Relaxed structures from a DFT study of O in place of N at the 180° domain wall on (10-10) in wurtzite AlN

They can include metastable forms and reference structures, such as a clean host or a free molecule. Learned potentials proposed many of the starting structures, and made any amorphous part.

The defect with the wall at one place (Al108N107O, charge +1), relaxed in r2SCAN+rVV10:
216
Lattice="9.6921 0 0 0 9.6836 0 0.0002 1.6141 25.2301" pbc="T T T"
N 2.693 2.332 0.963
Al 4.628 2.332 0.976
N 7.539 2.332 0.963
Al 9.474 2.332 0.976
N 2.693 5.56 0.962
Al 4.628 5.56 0.976
N 7.539 5.56 0.963
Al 9.474 5.56 0.976
N 2.693 8.788 0.963
Al 4.628 8.788 0.976
N 7.539 8.788 0.963
Al 9.474 8.788 0.976
N 0.284 0.718 1.885
Al 2.186 0.718 1.875
N 5.13 0.718 1.885
Al 7.032 0.718 1.875
N 0.284 3.946 1.885
Al 2.186 3.946 1.875
N 5.13 3.946 1.885
Al 7.032 3.946 1.875
N 0.284 7.174 1.885
Al 2.186 7.174 1.875
N 5.13 7.174 1.885
Al 7.032 7.174 1.875
N 2.704 0.718 3.745
N 7.55 0.718 3.745
N 2.704 3.946 3.745
N 7.55 3.946 3.745
N 2.704 7.174 3.745
N 7.55 7.174 3.745
Al 4.609 0.718 3.753
Al 9.455 0.718 3.753
Al 4.609 3.946 3.753
Al 9.455 3.946 3.753
Al 4.609 7.174 3.753
Al 9.455 7.174 3.753
N 0.281 2.332 4.68
Al 2.186 2.332 4.669
N 5.127 2.332 4.68
Al 7.032 2.332 4.669
N 0.281 5.56 4.681
Al 2.186 5.56 4.669
N 5.127 5.56 4.681
Al 7.032 5.56 4.669
N 0.281 8.787 4.681
Al 2.186 8.787 4.669
N 5.127 8.787 4.681
Al 7.032 8.787 4.669
N 2.708 2.332 6.54
Al 4.609 2.332 6.547
N 7.554 2.332 6.54
Al 9.455 2.332 6.546
N 2.707 5.56 6.54
Al 4.609 5.56 6.547
N 7.554 5.56 6.54
Al 9.455 5.56 6.547
N 2.707 8.787 6.54
Al 4.609 8.787 6.547
N 7.554 8.787 6.54
Al 9.455 8.787 6.547
Al 2.205 0.718 7.446
Al 7.051 0.718 7.446
Al 2.205 3.946 7.446
Al 7.051 3.946 7.446
Al 2.205 7.174 7.447
Al 7.051 7.174 7.447
N 0.27 0.718 7.462
N 5.115 0.718 7.463
N 0.27 3.946 7.462
N 5.115 3.946 7.463
N 0.27 7.174 7.463
N 5.115 7.174 7.463
Al 0.368 0.718 9.388
N 2.303 0.718 9.391
Al 5.215 0.718 9.389
N 7.149 0.718 9.39
Al 0.368 3.946 9.388
N 2.303 3.946 9.391
Al 5.215 3.946 9.389
N 7.15 3.946 9.39
Al 0.368 7.174 9.389
N 2.302 7.174 9.393
Al 5.214 7.174 9.39
N 7.149 7.174 9.392
Al 2.812 2.332 10.287
N 4.713 2.332 10.313
Al 7.654 2.332 10.287
N 9.557 2.332 10.313
Al 2.811 5.559 10.292
N 4.712 5.559 10.313
Al 7.654 5.56 10.29
N 9.557 5.559 10.313
Al 2.811 8.788 10.291
N 4.712 8.788 10.313
Al 7.654 8.788 10.29
N 9.557 8.788 10.313
Al 0.394 2.332 12.158
N 2.294 2.332 12.172
Al 5.233 2.332 12.166
N 7.138 2.332 12.171
Al 0.389 5.565 12.161
N 2.291 5.556 12.177
Al 5.234 5.562 12.166
N 7.14 5.558 12.174
Al 0.389 8.782 12.161
N 2.291 8.791 12.177
Al 5.234 8.785 12.166
N 7.14 8.789 12.174
Al 2.812 3.943 13.09
N 4.718 3.946 13.11
Al 7.649 3.945 13.084
N 9.558 3.938 13.109
Al 2.811 7.173 13.096
N 4.717 7.173 13.103
Al 7.653 7.174 13.095
N 9.561 7.173 13.106
Al 2.812 10.405 13.09
N 4.718 10.402 13.11
Al 7.649 10.403 13.084
N 9.558 10.409 13.109
Al 0.392 4.009 14.926
Al 0.392 10.339 14.926
N 2.271 3.929 14.976
N 7.163 3.939 14.97
Al 5.242 3.953 14.958
Al 0.388 7.174 14.959
N 2.291 7.173 14.97
Al 5.232 7.174 14.958
N 7.141 7.173 14.968
N 2.271 10.418 14.976
Al 5.242 10.395 14.958
N 7.162 10.409 14.97
Al 2.839 2.332 15.897
N 4.74 2.332 15.895
Al 7.576 2.332 15.896
O 9.522 2.333 15.894
Al 2.814 5.562 15.903
N 4.719 5.555 15.891
Al 7.649 5.567 15.904
N 9.558 5.553 15.899
Al 2.814 8.786 15.903
N 4.719 8.793 15.891
Al 7.649 8.78 15.903
N 9.558 8.794 15.899
N 2.271 2.332 17.737
N 7.162 2.332 17.748
Al 0.393 2.332 17.837
Al 5.242 2.332 17.77
Al 0.392 5.567 17.767
N 2.295 5.56 17.758
Al 5.232 5.561 17.762
N 7.139 5.56 17.758
Al 0.392 8.781 17.767
N 2.295 8.788 17.758
Al 5.232 8.787 17.763
N 7.139 8.787 17.758
N 4.719 3.94 18.684
N 9.558 3.945 18.678
Al 2.814 3.952 18.694
Al 7.65 3.956 18.7
Al 2.814 7.174 18.699
N 4.718 7.174 18.686
Al 7.653 7.174 18.699
N 9.561 7.174 18.686
Al 2.814 10.396 18.694
N 4.719 10.408 18.684
Al 7.65 10.392 18.7
N 9.558 10.403 18.678
N 2.292 3.945 20.545
N 7.14 3.946 20.548
N 2.292 10.403 20.545
N 7.139 10.402 20.548
Al 0.387 3.949 20.571
Al 5.232 3.946 20.564
Al 0.387 7.174 20.563
N 2.293 7.174 20.55
Al 5.232 7.174 20.562
N 7.139 7.174 20.551
Al 0.387 10.399 20.571
Al 5.232 10.402 20.564
Al 2.813 2.332 21.487
N 4.716 2.332 21.483
Al 7.656 2.332 21.488
N 9.562 2.332 21.48
Al 2.812 5.561 21.487
N 4.716 5.559 21.482
Al 7.656 5.561 21.488
N 9.561 5.559 21.481
Al 2.812 8.787 21.487
N 4.716 8.789 21.482
Al 7.656 8.787 21.488
N 9.561 8.788 21.481
N 2.289 2.332 23.341
N 7.135 2.332 23.342
N 2.289 5.559 23.342
N 7.135 5.56 23.343
N 2.289 8.788 23.342
N 7.135 8.788 23.343
Al 0.387 2.332 23.364
Al 5.233 2.332 23.363
Al 0.387 5.56 23.363
Al 5.233 5.56 23.362
Al 0.387 8.788 23.363
Al 5.233 8.788 23.363
Al 2.792 3.946 24.263
N 4.726 3.946 24.265
Al 7.637 3.946 24.264
N 9.572 3.946 24.264
Al 2.792 7.174 24.263
N 4.726 7.174 24.264
Al 7.637 7.174 24.263
N 9.572 7.174 24.264
Al 2.792 10.402 24.263
N 4.726 10.402 24.265
Al 7.637 10.402 24.264
N 9.572 10.402 24.264

The defect with the wall at one place (Al108N107O, charge +1), relaxed in r2SCAN+rVV10:
216
Lattice="9.6921 0 0 0 9.6836 0 0.0002 1.6141 25.2301" pbc="T T T"
N 2.705 2.332 0.973
Al 4.64 2.332 0.971
N 7.552 2.332 0.975
Al 9.486 2.332 0.97
N 2.704 5.559 0.972
Al 4.639 5.559 0.97
N 7.551 5.559 0.972
Al 9.485 5.559 0.969
N 2.704 8.787 0.972
Al 4.639 8.788 0.97
N 7.551 8.787 0.972
Al 9.485 8.787 0.969
N 0.297 0.717 1.894
Al 2.199 0.718 1.871
N 5.142 0.717 1.894
Al 7.043 0.717 1.873
N 0.297 3.946 1.894
Al 2.199 3.945 1.871
N 5.142 3.946 1.894
Al 7.043 3.946 1.873
N 0.296 7.173 1.894
Al 2.199 7.173 1.868
N 5.141 7.173 1.894
Al 7.042 7.173 1.868
Al 4.62 0.72 3.747
Al 9.464 0.723 3.742
Al 4.62 3.943 3.747
Al 9.464 3.94 3.742
Al 4.62 7.173 3.747
Al 9.46 7.173 3.739
N 2.714 0.716 3.755
N 7.562 0.715 3.758
N 2.714 3.947 3.755
N 7.562 3.949 3.758
N 2.716 7.173 3.752
N 7.56 7.173 3.753
N 0.292 2.332 4.687
Al 2.201 2.332 4.676
N 5.137 2.332 4.684
Al 7.043 2.332 4.677
N 0.295 5.567 4.69
Al 2.204 5.561 4.664
N 5.136 5.559 4.691
Al 7.042 5.563 4.671
N 0.295 8.78 4.69
Al 2.204 8.786 4.665
N 5.136 8.787 4.691
Al 7.042 8.784 4.671
N 2.713 2.332 6.549
Al 4.622 2.332 6.539
Al 9.465 2.332 6.539
Al 9.462 5.497 6.507
Al 4.612 5.552 6.539
Al 4.612 8.794 6.539
Al 9.462 8.85 6.507
N 7.563 2.332 6.551
N 2.691 5.567 6.551
N 7.583 5.576 6.558
N 2.691 8.78 6.551
N 7.583 8.77 6.557
N 0.295 0.711 7.48
Al 2.205 0.725 7.485
N 5.135 0.713 7.472
Al 7.04 0.72 7.484
Al 2.205 3.938 7.485
Al 7.04 3.943 7.484
N 0.295 3.953 7.48
N 5.135 3.95 7.472
O 0.33 7.173 7.474
Al 2.279 7.173 7.477
N 5.114 7.173 7.476
Al 7.014 7.173 7.478
N 2.715 0.718 9.339
Al 4.622 0.719 9.344
N 7.559 0.718 9.339
Al 9.461 0.725 9.349
N 2.715 3.945 9.339
Al 4.622 3.944 9.344
N 7.559 3.945 9.339
Al 9.461 3.939 9.349
N 2.692 7.173 9.33
N 7.582 7.173 9.319
Al 4.612 7.173 9.351
Al 9.461 7.174 9.419
N 0.293 2.332 10.268
Al 2.201 2.332 10.281
N 5.136 2.332 10.268
Al 7.04 2.332 10.281
Al 2.204 5.55 10.281
N 0.295 5.56 10.26
N 5.135 5.565 10.266
Al 7.04 5.554 10.276
N 0.295 8.787 10.26
Al 2.204 8.797 10.281
N 5.135 8.781 10.266
Al 7.04 8.793 10.276
N 2.715 2.332 12.133
Al 4.622 2.332 12.144
N 7.561 2.332 12.132
Al 9.467 2.332 12.145
N 2.714 5.56 12.13
Al 4.622 5.56 12.146
N 7.562 5.561 12.127
N 2.714 8.787 12.13
Al 4.622 8.787 12.146
N 7.562 8.786 12.127
Al 9.467 5.557 12.152
Al 9.467 8.79 12.152
N 0.293 3.946 13.063
Al 2.198 3.944 13.07
N 5.138 3.946 13.063
Al 7.042 3.945 13.069
N 0.292 7.173 13.062
Al 2.197 7.173 13.069
N 5.138 7.173 13.065
Al 7.041 7.173 13.069
N 0.293 10.401 13.063
Al 2.198 10.403 13.07
N 5.138 10.4 13.063
Al 7.042 10.402 13.069
N 2.719 3.946 14.925
Al 4.621 3.946 14.944
N 7.565 3.946 14.924
Al 9.467 3.946 14.945
N 2.719 7.173 14.924
Al 4.621 7.173 14.945
N 7.565 7.173 14.923
Al 9.467 7.173 14.946
N 2.719 10.401 14.925
Al 4.621 10.401 14.944
N 7.565 10.401 14.924
Al 9.467 10.401 14.945
N 0.282 2.332 15.846
Al 2.217 2.332 15.845
N 5.128 2.332 15.846
Al 7.062 2.332 15.844
N 0.282 5.56 15.846
Al 2.217 5.559 15.845
N 5.128 5.56 15.847
Al 7.062 5.56 15.845
N 0.282 8.787 15.846
Al 2.217 8.787 15.845
N 5.128 8.787 15.847
Al 7.062 8.787 15.845
Al 0.38 2.332 17.788
N 2.315 2.332 17.775
Al 5.226 2.332 17.787
N 7.161 2.332 17.774
Al 0.38 5.56 17.788
N 2.315 5.559 17.775
Al 5.226 5.559 17.788
N 7.161 5.559 17.774
Al 0.38 8.787 17.788
N 2.315 8.787 17.775
Al 5.226 8.787 17.788
N 7.161 8.787 17.774
Al 2.822 3.946 18.687
N 4.723 3.946 18.697
Al 7.668 3.946 18.687
N 9.569 3.946 18.697
Al 2.822 7.173 18.687
N 4.723 7.173 18.697
Al 7.668 7.173 18.687
N 9.569 7.173 18.697
Al 2.822 10.401 18.687
N 4.723 10.401 18.697
Al 7.668 10.401 18.687
N 9.569 10.401 18.697
Al 0.399 3.946 20.564
N 2.304 3.946 20.557
Al 5.245 3.946 20.564
N 7.15 3.946 20.556
Al 0.399 7.173 20.564
N 2.304 7.173 20.557
Al 5.245 7.173 20.564
N 7.15 7.173 20.557
Al 0.399 10.401 20.564
N 2.304 10.401 20.557
Al 5.245 10.401 20.564
N 7.15 10.401 20.557
Al 2.822 2.332 21.481
N 4.727 2.332 21.492
Al 7.668 2.332 21.481
N 9.573 2.332 21.492
Al 2.822 5.559 21.481
N 4.727 5.559 21.492
Al 7.668 5.559 21.481
N 9.573 5.559 21.492
Al 2.822 8.787 21.481
N 4.727 8.787 21.492
Al 7.668 8.787 21.481
N 9.573 8.787 21.492
Al 0.399 2.332 23.358
N 2.3 2.332 23.352
Al 5.245 2.332 23.358
N 7.146 2.332 23.352
Al 0.399 5.559 23.358
N 2.3 5.559 23.352
Al 5.245 5.559 23.358
N 7.146 5.559 23.352
Al 0.399 8.787 23.358
N 2.3 8.787 23.351
Al 5.245 8.787 23.358
N 7.146 8.787 23.351
Al 2.804 3.946 24.258
N 4.739 3.946 24.274
Al 7.649 3.946 24.259
N 9.584 3.946 24.275
Al 2.803 7.173 24.257
N 4.739 7.173 24.274
Al 7.649 7.173 24.258
N 9.584 7.173 24.274
Al 2.803 10.401 24.257
N 4.739 10.401 24.274
Al 7.649 10.401 24.258
N 9.584 10.401 24.274

The defect with the wall at one place (Al108N107O, charge +1), relaxed in r2SCAN+rVV10:
216
Lattice="9.6921 0 0 0 9.6836 0 0.0002 1.6141 25.2301" pbc="T T T"
N 2.693 2.333 0.964
Al 4.628 2.333 0.973
N 7.539 2.332 0.964
Al 9.474 2.333 0.973
N 2.693 5.56 0.964
Al 4.628 5.56 0.972
N 7.539 5.56 0.964
Al 9.474 5.56 0.972
N 2.693 8.788 0.964
Al 4.628 8.788 0.973
N 7.539 8.788 0.964
Al 9.474 8.788 0.973
N 0.284 0.719 1.887
Al 2.186 0.719 1.872
N 5.13 0.719 1.887
Al 7.032 0.719 1.872
N 0.284 3.946 1.887
Al 2.186 3.946 1.872
N 5.13 3.946 1.887
Al 7.032 3.946 1.872
N 0.284 7.174 1.887
Al 2.186 7.174 1.872
N 5.13 7.174 1.887
Al 7.032 7.174 1.872
N 2.704 0.718 3.746
Al 4.609 0.718 3.749
N 7.55 0.718 3.746
Al 9.455 0.718 3.749
N 2.704 3.947 3.747
Al 4.609 3.947 3.749
N 7.55 3.946 3.747
Al 9.455 3.946 3.749
N 2.704 7.174 3.747
Al 4.609 7.174 3.749
N 7.55 7.174 3.747
Al 9.455 7.174 3.749
N 0.281 2.332 4.682
Al 2.186 2.333 4.665
N 5.127 2.332 4.682
Al 7.032 2.333 4.665
N 0.281 5.56 4.683
Al 2.186 5.56 4.667
N 5.127 5.56 4.682
Al 7.032 5.56 4.666
N 0.281 8.788 4.682
Al 2.186 8.788 4.666
N 5.127 8.788 4.682
Al 7.032 8.788 4.665
N 2.708 2.333 6.541
Al 4.609 2.333 6.543
N 7.554 2.332 6.541
Al 9.455 2.332 6.543
N 2.707 5.56 6.544
Al 4.609 5.56 6.545
N 7.554 5.56 6.542
Al 9.455 5.56 6.544
N 2.708 8.787 6.541
Al 4.609 8.787 6.543
N 7.554 8.788 6.541
Al 9.455 8.788 6.543
Al 2.208 0.719 7.441
Al 7.048 0.719 7.441
Al 2.206 3.945 7.445
Al 7.05 3.946 7.443
Al 2.206 7.175 7.445
Al 7.05 7.174 7.443
N 0.271 0.718 7.463
N 5.114 0.718 7.464
N 0.269 3.945 7.465
N 5.115 3.946 7.464
N 0.269 7.175 7.465
N 5.115 7.174 7.464
Al 0.374 0.719 9.38
N 2.305 0.719 9.391
Al 5.213 0.719 9.387
N 7.149 0.719 9.389
N 2.3 3.943 9.397
Al 5.214 3.949 9.387
N 7.151 3.945 9.392
Al 0.367 3.951 9.383
Al 0.367 7.169 9.383
N 2.3 7.177 9.396
Al 5.214 7.172 9.387
N 7.151 7.176 9.392
Al 2.813 2.33 10.289
N 4.714 2.333 10.316
Al 7.651 2.331 10.283
N 9.555 2.325 10.317
Al 2.811 5.56 10.295
N 4.712 5.56 10.31
Al 7.654 5.56 10.294
N 9.557 5.56 10.314
Al 2.813 8.791 10.289
N 4.714 8.788 10.317
Al 7.651 8.79 10.283
N 9.555 8.796 10.316
Al 0.393 2.395 12.135
Al 0.393 8.726 12.135
N 2.271 2.316 12.181
Al 5.243 2.34 12.166
N 7.162 2.325 12.174
Al 0.39 5.56 12.167
N 2.29 5.56 12.174
Al 5.233 5.56 12.167
N 7.14 5.56 12.172
N 2.271 8.805 12.181
Al 5.243 8.781 12.166
N 7.162 8.795 12.174
Al 2.812 3.949 13.106
N 4.718 3.942 13.096
N 9.558 3.939 13.104
Al 7.648 3.954 13.107
Al 2.812 7.172 13.106
N 4.718 7.179 13.096
Al 7.648 7.167 13.107
N 9.558 7.181 13.104
Al 2.838 10.402 13.1
N 4.739 10.402 13.1
Al 7.573 10.402 13.1
O 9.523 10.402 13.098
N 2.271 10.402 14.942
N 2.294 3.946 14.963
Al 5.232 3.947 14.968
N 7.138 3.946 14.963
Al 0.392 3.953 14.972
Al 0.392 7.168 14.972
N 2.294 7.174 14.963
Al 5.232 7.173 14.968
N 7.138 7.174 14.963
Al 0.393 10.402 15.043
Al 5.241 10.402 14.975
N 7.162 10.402 14.953
Al 2.813 2.338 15.899
N 4.718 2.326 15.889
Al 7.65 2.342 15.905
N 9.558 2.331 15.883
Al 2.813 5.56 15.904
N 4.717 5.56 15.891
Al 7.652 5.56 15.904
N 9.56 5.56 15.891
Al 2.813 8.783 15.899
N 4.718 8.794 15.889
Al 7.65 8.778 15.905
N 9.558 8.789 15.883
N 2.291 2.331 17.75
N 2.291 8.79 17.75
Al 0.387 2.335 17.774
Al 5.232 2.332 17.768
N 7.139 2.332 17.753
Al 0.387 5.56 17.767
N 2.292 5.56 17.755
Al 5.232 5.56 17.766
N 7.139 5.56 17.756
Al 0.387 8.786 17.774
Al 5.232 8.789 17.768
N 7.139 8.789 17.753
Al 2.81 3.947 18.695
N 4.716 3.945 18.686
Al 7.654 3.948 18.697
N 9.56 3.946 18.685
Al 2.81 7.174 18.695
N 4.716 7.175 18.686
Al 7.654 7.173 18.697
N 9.56 7.175 18.685
Al 2.81 10.402 18.695
N 4.716 10.402 18.687
Al 7.654 10.402 18.696
N 9.561 10.402 18.684
N 2.292 3.946 20.549
N 2.292 7.175 20.549
N 2.292 10.402 20.549
N 7.138 10.402 20.55
Al 0.385 3.947 20.562
Al 5.231 3.946 20.561
N 7.138 3.946 20.55
Al 0.385 7.174 20.562
Al 5.231 7.175 20.561
N 7.138 7.175 20.55
Al 0.385 10.402 20.563
Al 5.231 10.402 20.562
Al 2.811 2.333 21.485
N 4.715 2.332 21.484
Al 7.657 2.333 21.485
N 9.561 2.333 21.483
Al 2.811 5.56 21.484
N 4.715 5.56 21.483
Al 7.657 5.56 21.485
N 9.561 5.56 21.483
Al 2.811 8.788 21.485
N 4.715 8.788 21.484
Al 7.657 8.788 21.485
N 9.561 8.788 21.483
N 2.288 2.332 23.344
N 7.135 2.333 23.344
N 2.288 5.56 23.344
N 7.135 5.56 23.344
N 2.288 8.788 23.344
N 7.135 8.788 23.344
Al 0.387 2.333 23.36
Al 5.233 2.333 23.36
Al 0.387 5.56 23.36
Al 5.232 5.56 23.36
Al 0.387 8.788 23.36
Al 5.232 8.788 23.36
Al 2.791 3.946 24.26
N 4.726 3.947 24.266
Al 7.637 3.947 24.26
N 9.572 3.947 24.266
Al 2.791 7.174 24.26
N 4.726 7.174 24.266
Al 7.637 7.174 24.26
N 9.572 7.174 24.266
Al 2.791 10.402 24.26
N 4.726 10.402 24.267
Al 7.637 10.402 24.26
N 9.572 10.402 24.266

The defect with the wall at one place (Al108N107O, charge +1), relaxed in r2SCAN+rVV10:
216
Lattice="9.6921 0 0 0 9.6836 0 0.0002 1.6141 25.2301" pbc="T T T"
N 2.693 2.333 0.965
Al 4.628 2.333 0.972
N 7.539 2.332 0.964
Al 9.474 2.333 0.972
N 2.693 5.56 0.965
Al 4.628 5.56 0.972
N 7.539 5.56 0.964
Al 9.474 5.56 0.972
N 2.693 8.788 0.965
Al 4.628 8.788 0.972
N 7.539 8.788 0.964
Al 9.474 8.788 0.972
N 0.285 0.719 1.886
Al 2.187 0.719 1.873
N 5.131 0.719 1.886
Al 7.033 0.719 1.872
N 0.285 3.946 1.886
Al 2.187 3.946 1.873
N 5.131 3.946 1.887
Al 7.033 3.946 1.872
N 0.285 7.174 1.886
Al 2.187 7.174 1.873
N 5.131 7.174 1.887
Al 7.033 7.174 1.872
N 2.704 0.719 3.747
Al 4.609 0.719 3.748
N 7.551 0.718 3.746
Al 9.455 0.719 3.747
N 2.704 3.947 3.747
Al 4.609 3.947 3.748
N 7.551 3.947 3.746
Al 9.455 3.947 3.748
N 2.704 7.174 3.747
Al 4.609 7.174 3.748
N 7.551 7.174 3.746
Al 9.455 7.174 3.748
N 0.282 2.333 4.681
Al 2.189 2.333 4.67
N 5.128 2.332 4.681
Al 7.034 2.333 4.669
N 0.282 5.56 4.681
Al 2.189 5.56 4.671
N 5.127 5.56 4.682
Al 7.034 5.56 4.67
N 0.282 8.788 4.681
Al 2.189 8.788 4.67
N 5.128 8.788 4.681
Al 7.034 8.788 4.669
N 2.705 2.333 6.544
Al 4.611 2.333 6.538
N 7.551 2.333 6.543
Al 9.458 2.333 6.536
N 2.704 5.56 6.547
Al 4.611 5.561 6.539
N 7.551 5.56 6.543
Al 9.458 5.56 6.537
N 2.705 8.788 6.544
Al 4.611 8.788 6.538
N 7.551 8.788 6.543
Al 9.458 8.788 6.536
N 0.284 0.719 7.477
Al 2.189 0.719 7.459
N 5.126 0.719 7.479
Al 7.03 0.719 7.454
N 0.283 3.946 7.479
Al 2.187 3.946 7.463
N 5.126 3.946 7.479
Al 7.03 3.947 7.459
N 0.282 7.175 7.479
Al 2.187 7.175 7.463
N 5.126 7.175 7.479
Al 7.03 7.174 7.459
N 2.71 0.719 9.341
Al 4.615 0.719 9.339
N 7.555 0.719 9.331
Al 9.452 0.719 9.324
N 2.706 3.942 9.344
Al 4.611 3.947 9.339
N 7.555 3.948 9.336
Al 9.454 3.953 9.332
N 2.706 7.18 9.344
Al 4.611 7.174 9.339
N 7.555 7.173 9.336
Al 9.454 7.168 9.332
Al 2.207 2.327 10.24
Al 7.057 2.333 10.228
Al 2.209 5.561 10.245
Al 7.048 5.56 10.24
Al 2.207 8.794 10.24
Al 7.057 8.788 10.229
N 0.262 2.327 10.261
N 5.124 2.333 10.263
N 0.271 5.561 10.261
N 5.114 5.56 10.257
N 0.262 8.794 10.261
N 5.123 8.788 10.263
N 2.268 2.316 12.201
Al 5.23 2.339 12.181
N 7.185 2.325 12.182
Al 0.36 2.391 12.155
Al 0.369 5.56 12.185
N 2.3 5.56 12.191
Al 5.21 5.56 12.182
N 7.148 5.56 12.185
Al 0.36 8.73 12.155
N 2.267 8.805 12.201
Al 5.23 8.782 12.181
N 7.185 8.796 12.182
Al 2.81 3.946 13.101
N 4.714 3.939 13.097
N 9.552 3.943 13.11
Al 7.649 3.956 13.102
Al 2.81 7.175 13.101
N 4.714 7.182 13.097
Al 7.649 7.164 13.102
N 9.552 7.178 13.11
Al 2.835 10.402 13.094
N 4.735 10.402 13.099
Al 7.579 10.402 13.096
O 9.52 10.402 13.098
N 2.273 10.402 14.944
N 2.294 3.946 14.963
Al 5.232 3.947 14.971
N 7.137 3.946 14.962
Al 0.394 3.954 14.977
Al 0.393 7.167 14.977
N 2.294 7.174 14.964
Al 5.232 7.173 14.971
N 7.137 7.174 14.962
Al 5.242 10.402 14.978
N 7.161 10.402 14.952
Al 0.398 10.402 15.052
Al 2.812 2.339 15.899
N 4.718 2.326 15.889
Al 7.648 2.342 15.903
N 9.557 2.331 15.884
Al 2.812 5.56 15.903
N 4.716 5.56 15.891
Al 7.65 5.56 15.903
N 9.559 5.56 15.893
Al 2.813 8.782 15.899
N 4.718 8.794 15.889
Al 7.648 8.778 15.903
N 9.557 8.789 15.884
Al 0.387 2.335 17.776
N 2.291 2.331 17.75
Al 5.232 2.332 17.769
N 7.139 2.332 17.753
Al 0.387 5.56 17.769
N 2.292 5.56 17.756
Al 5.232 5.56 17.766
N 7.138 5.56 17.756
Al 0.387 8.785 17.776
N 2.291 8.789 17.75
Al 5.232 8.789 17.769
N 7.139 8.789 17.753
Al 2.81 3.947 18.696
N 4.715 3.945 18.686
Al 7.653 3.948 18.697
N 9.559 3.946 18.686
Al 2.81 7.173 18.696
N 4.715 7.175 18.686
Al 7.653 7.173 18.697
N 9.559 7.174 18.686
Al 2.81 10.402 18.696
N 4.715 10.402 18.688
Al 7.654 10.402 18.696
N 9.561 10.402 18.685
N 2.291 3.946 20.55
N 2.291 7.175 20.55
N 2.291 10.402 20.549
N 7.138 10.402 20.55
Al 0.385 3.946 20.563
Al 5.23 3.946 20.562
N 7.137 3.946 20.551
Al 0.385 7.174 20.563
Al 5.23 7.174 20.562
N 7.137 7.175 20.551
Al 0.385 10.402 20.564
Al 5.231 10.402 20.563
Al 2.811 2.332 21.485
N 4.715 2.332 21.484
Al 7.656 2.333 21.485
N 9.56 2.332 21.484
Al 2.81 5.56 21.485
N 4.714 5.56 21.484
Al 7.656 5.56 21.485
N 9.56 5.56 21.484
Al 2.81 8.788 21.485
N 4.715 8.788 21.484
Al 7.656 8.788 21.485
N 9.56 8.788 21.484
N 2.288 2.332 23.344
N 7.134 2.332 23.345
N 2.288 5.56 23.344
N 7.134 5.56 23.345
N 2.288 8.788 23.344
N 7.134 8.788 23.345
Al 0.386 2.333 23.36
Al 5.232 2.333 23.36
Al 0.386 5.56 23.36
Al 5.232 5.56 23.36
Al 0.386 8.788 23.36
Al 5.232 8.788 23.36
Al 2.791 3.946 24.26
N 4.726 3.946 24.266
Al 7.637 3.946 24.26
N 9.572 3.946 24.266
Al 2.791 7.174 24.26
N 4.726 7.174 24.266
Al 7.637 7.174 24.26
N 9.572 7.174 24.266
Al 2.791 10.402 24.261
N 4.726 10.402 24.267
Al 7.637 10.402 24.261
N 9.572 10.402 24.266
